Relaxed surfaces of Ag2Mg5Sb4 (P-42m)

Miller indices refer to the conventional cell with roughly a = 6.7 Å, c = 6.6 Å. A slab's termination, or an adsorbate's site, needn't be the most stable one. Unless it was free, the lattice is the bulk crystal's, which may come from another functional.

A (111) slab (6 Ag, 15 Mg and 12 Sb atoms), relaxed in r2SCAN with the first 11 atoms held:
33
Lattice="9.269 0 0 4.6345 8.2019 0 0 0 23.9593" pbc="T T F"
Mg 2.317 1.655 11.024
Mg 6.952 1.655 11.024
Mg 4.634 5.756 11.024
Ag 9.269 5.756 11.024
Sb 4.634 3.074 11.931
Sb 9.269 3.014 12.019
Sb 6.899 7.159 11.984
Sb 11.639 7.159 11.984
Ag 4.634 0.346 12.936
Mg 6.952 4.447 12.936
Mg 11.586 4.447 12.936
Mg 4.634 0.544 7.469
Ag 9.269 0.146 7.792
Mg 6.949 4.277 7.76
Mg 11.589 4.277 7.76
Sb 9.269 5.901 7.759
Sb 2.242 1.606 8.101
Sb 7.027 1.606 8.101
Sb 4.634 5.679 8.133
Mg 6.979 7.156 9.17
Mg 11.559 7.156 9.17
Ag 9.269 3.255 9.26
Ag 4.634 3.187 14.794
Mg 9.269 3.156 14.844
Mg 6.949 7.303 14.866
Mg 11.589 7.303 14.866
Sb 7.099 4.638 15.83
Sb 11.439 4.638 15.83
Ag 4.634 5.922 15.816
Sb 4.634 0.319 15.918
Sb 9.269 0.545 16.149
Mg 2.48 1.964 16.381
Mg 6.789 1.964 16.381

A (001) slab (8 Ag, 20 Mg and 16 Sb atoms), relaxed in r2SCAN with the first 14 atoms held:
44
Lattice="6.5542 0 0 0 13.1083 0 0 0 27.934" pbc="T T F"
Sb 1.601 1.601 12.284
Sb 4.953 4.953 12.284
Sb 1.601 8.155 12.284
Sb 4.953 11.507 12.284
Mg 3.277 0 13.967
Mg 0 3.277 13.967
Ag 3.277 3.277 13.967
Mg 3.277 6.554 13.967
Mg 0 9.831 13.967
Ag 3.277 9.831 13.967
Sb 4.953 1.601 15.65
Sb 1.601 4.953 15.65
Sb 4.953 8.155 15.65
Sb 1.601 11.507 15.65
Mg 1.408 8.158 8.315
Sb 5.176 7.664 8.534
Ag 3.586 9.801 8.54
Sb 5.121 1.694 8.719
Sb 1.718 5.284 8.682
Sb 1.372 11.362 8.666
Mg 4.415 4.467 8.777
Mg 3.253 0.02 10.169
Mg 0.394 3.229 10.3
Mg 6.537 0.021 10.542
Mg 6.274 9.747 10.454
Mg 3.361 6.701 10.618
Mg 0.099 6.451 10.717
Ag 3.78 2.758 10.998
Ag 2.678 10.419 11.099
Ag 3.876 3.865 16.835
Ag 2.774 9.312 16.936
Mg 6.455 13.005 17.217
Mg 3.193 0.147 17.316
Mg 0.018 6.575 17.392
Mg 0.28 3.193 17.48
Mg 6.16 9.783 17.634
Mg 3.301 6.574 17.765
Sb 1.433 8.248 19.215
Mg 2.139 11.021 19.157
Sb 5.182 4.808 19.268
Sb 4.836 11.838 19.252
Sb 1.379 1.11 19.4
Ag 2.969 3.247 19.394
Mg 5.146 1.604 19.619

A (101) slab (6 Ag, 15 Mg and 12 Sb atoms), relaxed in r2SCAN with the first 11 atoms held:
33
Lattice="6.5542 0 0 0 9.4207 0 0 0 26.2236" pbc="T T F"
Mg 3.277 0.301 11.929
Sb 4.953 2.624 11.95
Mg 0 5.011 11.929
Ag 3.277 5.011 11.929
Sb 4.953 7.399 11.908
Sb 1.601 0.396 14.25
Mg 0 2.731 14.283
Mg 3.277 2.731 14.283
Sb 1.601 5.067 14.316
Mg 0 7.442 14.283
Ag 3.277 7.442 14.283
Sb 4.94 2.423 6.97
Sb 4.796 7.321 7.138
Mg 6.396 0.15 7.402
Mg 3.885 4.805 7.687
Ag 3.435 0.23 7.89
Mg 6.447 2.65 9.378
Mg 6.452 7.179 9.416
Ag 3.368 2.557 9.458
Sb 1.624 4.924 9.546
Mg 3.189 7.345 9.555
Sb 1.394 0.205 9.797
Ag 3.689 0.344 16.102
Sb 4.984 2.9 16.712
Sb 4.993 7.358 16.701
Mg 0.08 0.404 16.788
Mg 3.096 5.15 16.768
Ag 3.15 1.812 18.423
Mg 0.546 3.212 18.61
Mg 3.028 8.011 18.615
Mg 0.146 7.166 18.865
Sb 2.13 5.359 19.427
Sb 1.078 0.465 19.486

A (212) slab (10 Ag, 25 Mg and 20 Sb atoms), relaxed in r2SCAN with the first 19 atoms held:
55
Lattice="9.4207 0 0 -4.5599 13.9281 0 0 0 25.4771" pbc="T T F"
Sb 0.396 8.629 11.033
Sb 5.067 8.651 11.095
Mg 0.301 0.099 11.631
Ag 5.011 0.099 11.631
Ag -1.979 7.063 11.631
Mg 2.731 7.063 11.631
Sb 2.839 12.442 12.178
Sb -1.936 12.456 12.217
Mg 2.731 3.978 12.739
Mg 7.442 3.978 12.739
Mg 0.451 10.942 12.739
Sb 0.396 2.46 13.249
Sb 5.067 2.483 13.311
Mg 2.731 0.894 13.846
Ag 7.442 0.894 13.846
Ag 0.451 7.858 13.846
Mg 5.162 7.858 13.846
Sb -1.936 6.288 14.433
Sb 2.839 6.274 14.393
Sb -2.069 10.572 7.52
Sb 2.704 10.787 7.657
Ag 5.092 12.226 7.789
Mg 0.239 11.941 7.864
Mg 5.011 9.448 8.372
Mg 7.413 2.32 8.489
Sb 5.012 0.833 8.628
Sb 0.22 0.833 8.824
Mg 2.548 2.137 8.908
Ag -2.062 12.85 9.375
Mg 2.817 13.129 9.374
Sb 2.701 4.707 9.935
Sb 7.363 4.653 9.913
Mg 0.27 6.04 9.9
Ag 5.062 6.093 10.085
Mg -1.961 10.14 10.353
Mg 2.716 10.172 10.417
Mg 5.085 3.064 10.554
Mg -1.997 11.695 14.89
Mg 2.99 11.75 14.925
Mg 0.443 4.764 15.093
Ag 2.784 8.92 15.265
Ag 0.27 1.092 15.644
Sb 0.496 10.435 15.581
Mg -1.613 8.714 15.737
Sb 5.293 9.989 15.93
Mg 5.176 1.635 16.172
Sb -1.71 13.917 16.653
Sb 2.836 13.828 16.846
Mg 3.238 4.878 16.877
Mg 7.158 5.199 16.958
Mg 5.3 12.572 17.097
Ag 1.909 2.397 17.496
Mg 8.01 2.447 17.82
Sb 0.454 4.625 17.941
Sb 5.324 3.61 18.204
